Relaxed structures from a DFT study of these cases:
- O in place of one W atom in the top plane of the W(100) surface
- O in place of one W atom 1.5 Å below the W(100) surface
- O in place of one W atom 3.1 Å below the W(100) surface
- O in place of one W atom 4.6 Å below the W(100) surface

They can include metastable forms, forms that only their symmetry keeps from distorting, and reference structures, such as a clean host or a free molecule. Many lattices were held, and may come from another functional. Learned potentials proposed many of the starting structures, and made any amorphous part.

A slab (1 O and 55 W atoms), relaxed in rev-vdW-DF2 with the first 16 atoms held:
56
Lattice="8.9724 0 0 0 8.9724 0 0 0 23" pbc="T T F"
W 2.243 0 5.5
W 6.729 0 5.5
W 0 2.243 5.5
W 4.486 2.243 5.5
W 2.243 4.486 5.5
W 6.729 4.486 5.5
W 0 6.729 5.5
W 4.486 6.729 5.5
W 0 0 7.086
W 4.486 0 7.086
W 2.243 2.243 7.086
W 6.729 2.243 7.086
W 0 4.486 7.086
W 4.486 4.486 7.086
W 2.243 6.729 7.086
W 6.729 6.729 7.086
W 2.244 0.003 8.653
W 6.728 0.001 8.662
W 4.49 2.24 8.665
W 8.97 2.244 8.659
W 2.246 4.488 8.657
W 6.726 4.487 8.66
W 4.486 6.732 8.666
W 8.971 6.73 8.656
W 8.97 0.001 10.248
W 2.246 2.244 10.241
W 4.487 4.486 10.241
W 8.967 4.483 10.235
W 2.247 6.734 10.242
W 6.723 6.73 10.249
W 4.49 0.003 10.269
W 6.726 2.24 10.267
W 2.262 0.018 11.784
W 6.715 0.025 11.828
W 4.483 2.24 11.838
W 8.971 2.235 11.798
W 2.242 4.492 11.806
W 6.717 4.465 11.807
W 0.003 6.726 11.801
W 4.479 6.737 11.821
W 0.024 0.009 13.409
W 2.253 2.237 13.409
W 8.955 4.446 13.367
W 4.48 4.456 13.39
W 6.722 6.75 13.385
W 2.251 6.78 13.406
W 4.476 0.026 13.546
W 6.719 2.243 13.531
W 2.128 0.007 14.826
W 0.143 2.286 14.835
O 5.542 1.195 14.891
W 2.143 4.694 14.863
W 6.756 4.736 14.876
W 0.018 6.479 14.908
W 4.474 6.467 14.872
W 6.975 8.754 14.917

A slab (1 O and 55 W atoms), relaxed in rev-vdW-DF2 with the first 16 atoms held:
56
Lattice="8.9724 0 0 0 8.9724 0 0 0 23" pbc="T T F"
W 2.243 0 5.5
W 6.729 0 5.5
W 0 2.243 5.5
W 4.486 2.243 5.5
W 2.243 4.486 5.5
W 6.729 4.486 5.5
W 0 6.729 5.5
W 4.486 6.729 5.5
W 0 0 7.086
W 4.486 0 7.086
W 2.243 2.243 7.086
W 6.729 2.243 7.086
W 0 4.486 7.086
W 4.486 4.486 7.086
W 2.243 6.729 7.086
W 6.729 6.729 7.086
W 2.242 0.003 8.66
W 0 2.242 8.672
W 4.488 2.244 8.671
W 2.243 4.486 8.657
W 6.73 4.487 8.655
W 0 6.73 8.655
W 4.487 6.73 8.665
W 6.728 8.97 8.656
W 4.485 0.006 10.25
W 2.249 2.241 10.24
W 4.488 4.479 10.25
W 8.97 4.48 10.246
W 2.246 6.732 10.245
W 6.725 6.729 10.25
W 8.97 0.004 10.251
W 6.724 2.242 10.252
W 2.249 0.007 11.822
W 6.707 0.008 11.8
W 4.504 2.247 11.85
W 8.967 2.247 11.845
W 2.253 4.483 11.793
W 6.711 4.474 11.804
W 4.5 6.728 11.822
W 8.971 6.722 11.787
W 4.481 0.016 13.449
W 2.256 2.259 13.374
W 8.937 4.496 13.413
W 2.269 6.71 13.401
W 6.726 6.72 13.447
W 8.942 8.964 13.402
W 6.742 2.245 13.471
W 4.497 4.483 13.462
W 2.08 4.496 14.822
W 6.74 4.489 14.825
W 0.16 6.76 14.813
W 4.473 6.794 14.834
W 6.7 8.92 14.811
W 2.065 0.007 14.962
W 0.252 2.199 15.012
O 1.191 1.131 16.317

A slab (1 O and 55 W atoms), relaxed in rev-vdW-DF2 with the first 16 atoms held:
56
Lattice="8.9724 0 0 0 8.9724 0 0 0 23" pbc="T T F"
W 2.243 0 5.5
W 6.729 0 5.5
W 0 2.243 5.5
W 4.486 2.243 5.5
W 2.243 4.486 5.5
W 6.729 4.486 5.5
W 0 6.729 5.5
W 4.486 6.729 5.5
W 0 0 7.086
W 4.486 0 7.086
W 2.243 2.243 7.086
W 6.729 2.243 7.086
W 0 4.486 7.086
W 4.486 4.486 7.086
W 2.243 6.729 7.086
W 6.729 6.729 7.086
W 2.243 0 8.658
W 6.729 0.004 8.655
W 0 2.243 8.657
W 4.486 2.243 8.657
W 2.243 4.486 8.658
W 6.729 4.483 8.656
W 0.004 6.729 8.655
W 4.483 6.729 8.655
W 0.009 0.009 10.241
W 4.477 0.009 10.241
W 0.009 4.477 10.241
W 4.477 4.477 10.241
W 6.729 6.729 10.238
W 2.243 2.243 10.264
W 6.729 2.243 10.258
W 2.243 6.729 10.258
W 2.242 0.015 11.846
W 0.015 2.243 11.846
W 4.47 2.243 11.845
W 2.242 4.471 11.846
W 6.729 4.499 11.783
W 4.499 6.729 11.783
W 8.96 6.729 11.784
W 6.729 8.96 11.784
W 6.729 2.244 13.434
W 4.531 4.531 13.39
W 8.926 4.532 13.39
W 2.245 6.729 13.435
W 4.532 8.927 13.389
W 8.926 8.926 13.39
W 6.729 6.729 13.485
W 2.242 0.316 14.679
W 0.315 2.242 14.679
W 4.173 2.242 14.681
W 2.241 4.17 14.679
W 6.727 0.092 14.821
W 6.727 4.397 14.821
W 0.091 6.728 14.821
W 4.403 6.729 14.82
O 2.245 2.243 15.612

A slab (1 O and 55 W atoms), relaxed in rev-vdW-DF2 with the first 16 atoms held:
56
Lattice="8.9724 0 0 0 8.9724 0 0 0 23" pbc="T T F"
W 2.243 0 5.5
W 6.729 0 5.5
W 0 2.243 5.5
W 4.486 2.243 5.5
W 2.243 4.486 5.5
W 6.729 4.486 5.5
W 0 6.729 5.5
W 4.486 6.729 5.5
W 0 0 7.086
W 4.486 0 7.086
W 2.243 2.243 7.086
W 6.729 2.243 7.086
W 0 4.486 7.086
W 4.486 4.486 7.086
W 2.243 6.729 7.086
W 6.729 6.729 7.086
W 2.216 4.461 8.647
W 2.247 0.001 8.672
W 6.728 0.001 8.654
W 0.005 2.245 8.662
W 4.484 2.262 8.661
W 6.731 4.491 8.676
W 0.019 6.726 8.664
W 4.478 6.716 8.664
W 0.005 -0.001 10.241
W 4.49 0.008 10.234
W 2.248 2.258 10.249
W 6.727 2.253 10.244
W 6.744 6.735 10.236
W 0.016 4.488 10.255
W 4.432 4.477 10.273
W 2.235 6.679 10.263
W 6.736 0.024 11.809
W 4.484 2.209 11.809
W 0.03 2.271 11.803
W 6.698 4.483 11.817
O 3.123 5.394 11.754
W 8.963 6.706 11.816
W 4.611 6.834 11.813
W 2.218 8.962 11.805
W 4.433 0.018 13.416
W 8.94 0.001 13.403
W 2.26 2.265 13.39
W 6.757 2.252 13.415
W 4.357 4.461 13.385
W 8.917 4.484 13.405
W 2.254 6.632 13.376
W 6.772 6.742 13.426
W 2.032 8.911 14.842
W 0.236 2.22 14.851
W 4.702 2.292 14.868
W 1.941 4.422 14.914
W 6.371 4.506 14.862
W 0.282 6.747 14.87
W 4.7 6.793 14.864
W 6.476 8.967 14.888

A slab (1 O and 55 W atoms), relaxed in rev-vdW-DF2 with the first 16 atoms held:
56
Lattice="8.9724 0 0 0 8.9724 0 0 0 23" pbc="T T F"
W 2.243 0 5.5
W 6.729 0 5.5
W 0 2.243 5.5
W 4.486 2.243 5.5
W 2.243 4.486 5.5
W 6.729 4.486 5.5
W 0 6.729 5.5
W 4.486 6.729 5.5
W 0 0 7.086
W 4.486 0 7.086
W 2.243 2.243 7.086
W 6.729 2.243 7.086
W 0 4.486 7.086
W 4.486 4.486 7.086
W 2.243 6.729 7.086
W 6.729 6.729 7.086
W 2.246 4.486 8.524
W 2.247 0 8.679
W 6.729 0 8.667
W 0.002 2.245 8.668
W 4.481 2.248 8.671
W 6.732 4.486 8.682
W 0.002 6.728 8.668
W 4.481 6.724 8.671
W 0.004 0 10.241
W 4.484 0 10.247
W 6.726 2.25 10.248
W 6.726 6.722 10.248
W 2.239 2.285 10.299
W 0.042 4.486 10.301
W 4.438 4.486 10.303
W 2.239 6.687 10.298
O 2.244 4.486 10.594
W 2.262 0 11.806
W 6.745 0 11.824
W 4.487 2.238 11.85
W 8.942 2.219 11.841
W 6.755 4.486 11.816
W 4.487 6.734 11.85
W 8.943 6.753 11.841
W 0.047 0 13.425
W 4.534 0 13.431
W 6.702 2.247 13.439
W 2.205 2.269 13.398
W 0.102 4.486 13.391
W 4.533 4.486 13.41
W 2.204 6.703 13.398
W 6.702 6.725 13.439
W 2.458 0.001 14.848
W 2.469 4.486 14.848
W 6.984 -0.001 14.907
W 8.757 2.215 14.887
W 4.247 2.251 14.851
W 7.066 4.486 14.872
W 4.247 6.721 14.851
W 8.757 6.757 14.887

A slab (1 O and 55 W atoms), relaxed in rev-vdW-DF2 with the first 16 atoms held:
56
Lattice="8.9724 0 0 0 8.9724 0 0 0 23" pbc="T T F"
W 2.243 0 5.5
W 6.729 0 5.5
W 0 2.243 5.5
W 4.486 2.243 5.5
W 2.243 4.486 5.5
W 6.729 4.486 5.5
W 0 6.729 5.5
W 4.486 6.729 5.5
W 0 0 7.086
W 4.486 0 7.086
W 2.243 2.243 7.086
W 6.729 2.243 7.086
W 0 4.486 7.086
W 4.486 4.486 7.086
W 2.243 6.729 7.086
W 6.729 6.729 7.086
W 4.482 2.243 8.652
W 8.969 2.243 8.653
W 2.244 4.515 8.662
W 6.73 4.487 8.653
W 0.027 6.729 8.665
W 4.46 6.729 8.661
W 2.244 8.944 8.662
W 6.73 8.971 8.653
W 4.486 0.001 10.219
W 2.239 2.244 10.235
W 6.723 2.243 10.239
W 4.487 4.485 10.22
W 8.97 4.487 10.218
W 6.73 6.729 10.241
W 8.97 8.971 10.218
O 2.238 6.726 11.647
W 6.733 0 11.803
W 4.467 2.243 11.801
W 8.951 2.242 11.798
W 2.254 4.539 11.752
W 6.733 4.486 11.803
W 0.047 6.729 11.765
W 4.426 6.729 11.75
W 2.254 8.918 11.751
W 2.21 2.242 13.331
W 6.685 2.242 13.415
W 0.04 4.487 13.411
W 4.489 4.508 13.431
W 6.7 6.729 13.351
W 4.49 8.949 13.429
W 0.041 8.97 13.411
W 2.211 6.728 13.738
W 2.375 0.14 14.891
W 4.25 2.242 14.867
W 8.767 2.243 14.861
W 2.374 4.344 14.891
W 6.948 4.506 14.863
W 4.508 6.729 14.866
W 8.709 6.728 14.902
W 6.949 8.952 14.863
